Relaxed surfaces of B4Pt19Ag6Au5 (P1)

Miller indices refer to the conventional cell with roughly a = 5.0 Å, b = 8.6 Å, c = 12.0 Å, alpha = 90.0°, beta = 90.0°, gamma = 90.0°. A slab's termination, or an adsorbate's site, needn't be the most stable one. Unless it was free, the lattice is the bulk crystal's, which may come from another functional.

A (001) slab (6 Ag, 5 Au, 4 B and 19 Pt atoms), relaxed in RPBE with the first 20 atoms held:
34
Lattice="5.0087 0 0 -0.0118 8.7048 0 0 0 24.3591" pbc="T T F"
Ag 0.744 1.409 5.886
Ag 3.246 2.861 5.907
Ag 3.235 5.818 5.914
Ag 0.732 7.266 5.898
Au 0.736 4.335 5.986
Pt 3.239 8.691 6.103
Pt 4.105 1.422 8.358
Pt 1.528 2.919 8.357
Pt 4.04 4.293 8.368
Pt 1.588 5.781 8.366
Pt 4.029 7.283 8.375
Pt 1.55 8.653 8.368
B 2.389 1.457 9.602
B 4.88 5.808 9.599
Pt 0.665 1.424 10.899
Pt 3.163 2.977 10.909
Pt 3.168 5.782 10.911
Pt 0.648 7.332 10.906
Pt 3.256 0.033 10.954
Pt 0.75 4.386 10.954
B 4.856 2.902 12.227
B 2.338 7.262 12.229
Pt 1.577 2.902 13.45
Pt 1.503 0.048 13.459
Pt 4.015 1.41 13.46
Pt 4.004 4.398 13.457
Pt 1.503 5.764 13.458
Pt 4.072 7.253 13.452
Au 4.869 2.907 15.822
Au 2.358 7.259 15.824
Au 2.363 1.455 15.874
Au 4.862 5.805 15.873
Ag 4.87 0.002 15.952
Ag 2.36 4.355 15.952

A (001) slab with C added as an adsorbate (12 Ag, 10 Au, 8 B, 1 C and 38 Pt atoms), relaxed in RPBE with the first 40 atoms held:
69
Lattice="-10.0175 0 0 -4.9969 -8.7048 0 0 0 24.3591" pbc="T T F"
Ag -7.649 -4.351 5.907
Ag -2.64 -4.351 5.907
Ag -5.152 0.001 5.907
Ag -0.143 0.001 5.907
Au -12.654 -7.251 5.987
Au -7.645 -7.251 5.987
Au -10.149 -5.8 6.04
Au -5.14 -5.8 6.04
Au -10.156 -2.901 5.988
Au -5.147 -2.901 5.988
Au -7.651 -1.447 6.038
Au -2.643 -1.447 6.038
Pt -13.513 -8.658 8.401
Pt -8.504 -8.658 8.401
Pt -11.001 -7.296 8.402
Pt -5.992 -7.296 8.402
Pt -8.429 -5.803 8.411
Pt -3.42 -5.803 8.411
Pt -11.01 -4.309 8.405
Pt -6.001 -4.309 8.405
Pt -8.504 -2.942 8.404
Pt -3.495 -2.942 8.404
Pt -5.936 -1.453 8.409
Pt -0.927 -1.453 8.409
B -10.158 -5.806 9.636
B -5.149 -5.806 9.636
B -7.67 -1.443 9.633
B -2.661 -1.443 9.633
Pt -11.758 -8.672 10.905
Pt -6.75 -8.672 10.905
Pt -9.256 -4.319 10.905
Pt -4.247 -4.319 10.905
Pt -6.837 -2.923 10.948
Pt -1.828 -2.923 10.948
Pt -9.341 -7.281 10.96
Pt -4.332 -7.281 10.96
Pt -11.851 -5.728 10.95
Pt -6.842 -5.728 10.95
Pt -9.358 -1.373 10.953
Pt -4.349 -1.373 10.953
B -7.633 -7.261 12.261
B -12.633 -7.241 12.262
B -10.127 -2.909 12.259
B -5.127 -2.891 12.263
Pt -1.037 -1.409 13.437
Pt -8.509 -0.067 13.423
Pt -10.945 -7.291 13.549
Pt -5.903 -7.253 13.481
Pt -8.478 -5.807 13.539
Pt -3.46 -5.773 13.508
Pt -10.957 -4.415 13.502
Pt -5.943 -4.417 13.485
Pt -8.432 -2.957 13.491
Pt -3.417 -2.892 13.509
Pt -6.038 -1.419 13.503
Pt -3.474 -0.034 13.53
Pt -0.409 -0.011 15.708
Pt -12.012 -8.702 15.791
Ag -9.29 -7.322 15.937
Ag -6.65 -5.941 15.927
Au -9.206 -4.455 15.925
Au -4.172 -4.272 15.88
Ag -6.75 -2.966 15.905
Ag -1.624 -2.756 15.91
Ag -4.311 -1.419 15.898
Ag -11.759 -5.784 15.954
C -13.733 -8.692 16.542
Ag -4.168 -6.654 17.244
Ag -9.109 -2.036 17.227

A (001) slab with C added as an adsorbate (12 Ag, 10 Au, 8 B, 1 C and 38 Pt atoms), relaxed in RPBE with the first 40 atoms held:
69
Lattice="-10.0175 0 0 -4.9969 -8.7048 0 0 0 24.3591" pbc="T T F"
Ag -7.649 -4.351 5.907
Ag -2.64 -4.351 5.907
Ag -5.152 0.001 5.907
Ag -0.143 0.001 5.907
Au -12.654 -7.251 5.987
Au -7.645 -7.251 5.987
Au -10.149 -5.8 6.04
Au -5.14 -5.8 6.04
Au -10.156 -2.901 5.988
Au -5.147 -2.901 5.988
Au -7.651 -1.447 6.038
Au -2.643 -1.447 6.038
Pt -13.513 -8.658 8.401
Pt -8.504 -8.658 8.401
Pt -11.001 -7.296 8.402
Pt -5.992 -7.296 8.402
Pt -8.429 -5.803 8.411
Pt -3.42 -5.803 8.411
Pt -11.01 -4.309 8.405
Pt -6.001 -4.309 8.405
Pt -8.504 -2.942 8.404
Pt -3.495 -2.942 8.404
Pt -5.936 -1.453 8.409
Pt -0.927 -1.453 8.409
B -10.158 -5.806 9.636
B -5.149 -5.806 9.636
B -7.67 -1.443 9.633
B -2.661 -1.443 9.633
Pt -11.758 -8.672 10.905
Pt -6.75 -8.672 10.905
Pt -9.256 -4.319 10.905
Pt -4.247 -4.319 10.905
Pt -6.837 -2.923 10.948
Pt -1.828 -2.923 10.948
Pt -9.341 -7.281 10.96
Pt -4.332 -7.281 10.96
Pt -11.851 -5.728 10.95
Pt -6.842 -5.728 10.95
Pt -9.358 -1.373 10.953
Pt -4.349 -1.373 10.953
B -7.625 -7.245 12.242
B -12.636 -7.249 12.258
B -10.133 -2.91 12.258
B -5.12 -2.911 12.261
Pt -10.921 -7.294 13.503
Pt -5.925 -7.298 13.521
Pt -8.49 -5.806 13.518
Pt -3.489 -5.783 13.496
Pt -10.982 -4.411 13.506
Pt -5.986 -4.413 13.496
Pt -8.442 -2.926 13.523
Pt -3.405 -2.911 13.508
Pt -5.999 -1.431 13.474
Pt -0.972 -1.43 13.484
Pt -8.485 -0.053 13.505
Pt -3.438 -0.057 13.508
Pt -6.805 -0.039 15.749
Pt -6.841 -8.619 15.806
Ag -11.808 -5.869 15.945
Au -9.281 -4.398 15.885
Au -4.276 -4.37 15.869
Ag -9.335 -7.281 16.018
Ag -4.261 -7.282 15.969
Ag -6.787 -5.799 15.991
Ag -1.764 -2.964 16.014
Ag -6.773 -2.901 15.953
Ag -4.321 -1.45 15.954
Ag -9.239 -1.488 16.1
C -1.194 -1.072 17.009

A (001) slab (12 Ag, 10 Au, 8 B and 38 Pt atoms), relaxed in RPBE with the first 40 atoms held:
68
Lattice="-10.0175 0 0 -4.9969 -8.7048 0 0 0 24.3591" pbc="T T F"
Ag -7.649 -4.351 5.907
Ag -2.64 -4.351 5.907
Ag -5.152 0.001 5.907
Ag -0.143 0.001 5.907
Au -12.654 -7.251 5.987
Au -7.645 -7.251 5.987
Au -10.149 -5.8 6.04
Au -5.14 -5.8 6.04
Au -10.156 -2.901 5.988
Au -5.147 -2.901 5.988
Au -7.651 -1.447 6.038
Au -2.643 -1.447 6.038
Pt -13.513 -8.658 8.401
Pt -8.504 -8.658 8.401
Pt -11.001 -7.296 8.402
Pt -5.992 -7.296 8.402
Pt -8.429 -5.803 8.411
Pt -3.42 -5.803 8.411
Pt -11.01 -4.309 8.405
Pt -6.001 -4.309 8.405
Pt -8.504 -2.942 8.404
Pt -3.495 -2.942 8.404
Pt -5.936 -1.453 8.409
Pt -0.927 -1.453 8.409
B -10.158 -5.806 9.636
B -5.149 -5.806 9.636
B -7.67 -1.443 9.633
B -2.661 -1.443 9.633
Pt -11.758 -8.672 10.905
Pt -6.75 -8.672 10.905
Pt -9.256 -4.319 10.905
Pt -4.247 -4.319 10.905
Pt -6.837 -2.923 10.948
Pt -1.828 -2.923 10.948
Pt -9.341 -7.281 10.96
Pt -4.332 -7.281 10.96
Pt -11.851 -5.728 10.95
Pt -6.842 -5.728 10.95
Pt -9.358 -1.373 10.953
Pt -4.349 -1.373 10.953
B -12.631 -7.246 12.255
B -7.622 -7.246 12.255
B -10.131 -2.91 12.259
B -5.123 -2.911 12.259
Pt -10.919 -7.3 13.506
Pt -5.91 -7.3 13.507
Pt -8.489 -5.799 13.514
Pt -3.481 -5.798 13.513
Pt -10.977 -4.422 13.497
Pt -5.969 -4.423 13.497
Pt -8.423 -2.939 13.501
Pt -3.414 -2.938 13.501
Pt -5.984 -1.441 13.491
Pt -0.974 -1.44 13.491
Pt -8.456 -0.061 13.491
Pt -3.448 -0.062 13.49
Pt -6.781 -0.027 15.762
Pt -1.773 -0.027 15.764
Au -9.282 -4.38 15.888
Au -4.274 -4.381 15.889
Ag -9.274 -7.308 15.98
Ag -4.265 -7.308 15.982
Ag -11.782 -5.857 15.96
Ag -6.773 -5.857 15.961
Ag -6.782 -2.899 15.96
Ag -1.774 -2.899 15.959
Ag -9.286 -1.451 15.969
Ag -4.277 -1.452 15.969

A (001) slab with CH3 added as an adsorbate (12 Ag, 10 Au, 8 B, 1 C, 3 H and 38 Pt atoms), relaxed in RPBE with the first 40 atoms held:
72
Lattice="-10.0175 0 0 -4.9969 -8.7048 0 0 0 24.3591" pbc="T T F"
Ag -7.649 -4.351 5.907
Ag -2.64 -4.351 5.907
Ag -5.152 0.001 5.907
Ag -0.143 0.001 5.907
Au -12.654 -7.251 5.987
Au -7.645 -7.251 5.987
Au -10.149 -5.8 6.04
Au -5.14 -5.8 6.04
Au -10.156 -2.901 5.988
Au -5.147 -2.901 5.988
Au -7.651 -1.447 6.038
Au -2.643 -1.447 6.038
Pt -13.513 -8.658 8.401
Pt -8.504 -8.658 8.401
Pt -11.001 -7.296 8.402
Pt -5.992 -7.296 8.402
Pt -8.429 -5.803 8.411
Pt -3.42 -5.803 8.411
Pt -11.01 -4.309 8.405
Pt -6.001 -4.309 8.405
Pt -8.504 -2.942 8.404
Pt -3.495 -2.942 8.404
Pt -5.936 -1.453 8.409
Pt -0.927 -1.453 8.409
B -10.158 -5.806 9.636
B -5.149 -5.806 9.636
B -7.67 -1.443 9.633
B -2.661 -1.443 9.633
Pt -11.758 -8.672 10.905
Pt -6.75 -8.672 10.905
Pt -9.256 -4.319 10.905
Pt -4.247 -4.319 10.905
Pt -6.837 -2.923 10.948
Pt -1.828 -2.923 10.948
Pt -9.341 -7.281 10.96
Pt -4.332 -7.281 10.96
Pt -11.851 -5.728 10.95
Pt -6.842 -5.728 10.95
Pt -9.358 -1.373 10.953
Pt -4.349 -1.373 10.953
B -7.614 -7.252 12.261
B -12.628 -7.242 12.253
B -10.14 -2.895 12.256
B -5.124 -2.911 12.257
Pt -10.905 -7.298 13.494
Pt -5.923 -7.344 13.545
Pt -8.481 -5.801 13.509
Pt -3.495 -5.807 13.507
Pt -10.975 -4.417 13.486
Pt -5.967 -4.434 13.484
Pt -8.419 -2.936 13.487
Pt -3.406 -2.936 13.493
Pt -5.959 -1.422 13.481
Pt -8.452 -0.063 13.483
Pt -3.392 -0.065 13.535
Pt -0.959 -1.448 13.551
Pt -6.769 -0.025 15.757
Ag -11.78 -5.854 15.945
Ag -6.773 -5.834 15.943
Au -9.281 -4.375 15.884
Au -4.273 -4.38 15.884
Ag -6.775 -2.897 15.941
Ag -1.776 -2.914 15.935
Ag -9.262 -1.454 15.943
Ag -4.286 -1.457 15.946
Ag -9.283 -7.292 15.963
Ag -4.247 -7.3 15.959
Pt -1.776 0 16.015
C -1.708 -0.131 18.102
H -1.165 -1.027 18.436
H -6.202 -7.948 18.51
H -2.733 -0.174 18.496

A (001) slab with CH3 added as an adsorbate (12 Ag, 10 Au, 8 B, 1 C, 3 H and 38 Pt atoms), relaxed in RPBE with the first 40 atoms held:
72
Lattice="-10.0175 0 0 -4.9969 -8.7048 0 0 0 24.3591" pbc="T T F"
Ag -9.261 -7.296 5.886
Ag -4.252 -7.296 5.886
Ag -11.769 -5.844 5.907
Ag -6.76 -5.844 5.907
Ag -6.771 -2.887 5.914
Ag -1.762 -2.887 5.914
Ag -9.273 -1.439 5.898
Ag -4.264 -1.439 5.898
Au -9.269 -4.37 5.986
Au -4.261 -4.37 5.986
Pt -6.766 -0.014 6.103
Pt -1.758 -0.014 6.103
Pt -10.91 -7.283 8.358
Pt -5.901 -7.283 8.358
Pt -8.477 -5.785 8.357
Pt -3.469 -5.785 8.357
Pt -10.975 -4.412 8.368
Pt -5.966 -4.412 8.368
Pt -8.418 -2.924 8.366
Pt -3.409 -2.924 8.366
Pt -5.977 -1.421 8.375
Pt -0.968 -1.421 8.375
Pt -8.456 -0.052 8.368
Pt -3.447 -0.052 8.368
B -12.625 -7.247 9.602
B -7.616 -7.247 9.602
B -10.135 -2.897 9.599
B -5.126 -2.897 9.599
Pt -9.341 -7.281 10.899
Pt -4.332 -7.281 10.899
Pt -11.851 -5.728 10.909
Pt -6.842 -5.728 10.909
Pt -6.837 -2.923 10.911
Pt -1.828 -2.923 10.911
Pt -9.358 -1.373 10.906
Pt -4.349 -1.373 10.906
Pt -11.758 -8.672 10.954
Pt -6.75 -8.672 10.954
Pt -9.256 -4.319 10.954
Pt -4.247 -4.319 10.954
B -10.16 -5.801 12.231
B -5.15 -5.801 12.221
B -7.667 -1.441 12.223
B -2.657 -1.443 12.223
Pt -13.499 -8.643 13.446
Pt -6.017 -7.284 13.444
Pt -3.412 -5.803 13.445
Pt -6.021 -4.313 13.448
Pt -3.482 -2.953 13.448
Pt -8.513 -2.949 13.45
Pt -0.925 -1.475 13.44
Pt -5.934 -1.436 13.445
Pt -8.514 -8.647 13.45
Pt -10.983 -7.257 13.523
Pt -8.476 -5.8 13.519
Pt -10.993 -4.349 13.529
Au -5.146 -5.793 15.807
Au -2.642 -1.45 15.809
Au -7.644 -1.438 15.808
Ag -5.139 -8.699 15.931
Au -12.677 -7.251 15.868
Au -7.625 -7.267 15.865
Ag -7.642 -4.336 15.943
Au -10.148 -2.868 15.865
Au -5.145 -2.896 15.859
Ag -5.145 -0.006 15.946
Ag -2.652 -4.347 15.95
Au -10.147 -5.797 16.19
C -10.137 -5.796 18.321
H -10.809 -6.587 18.669
H -9.114 -5.982 18.664
H -10.486 -4.817 18.666
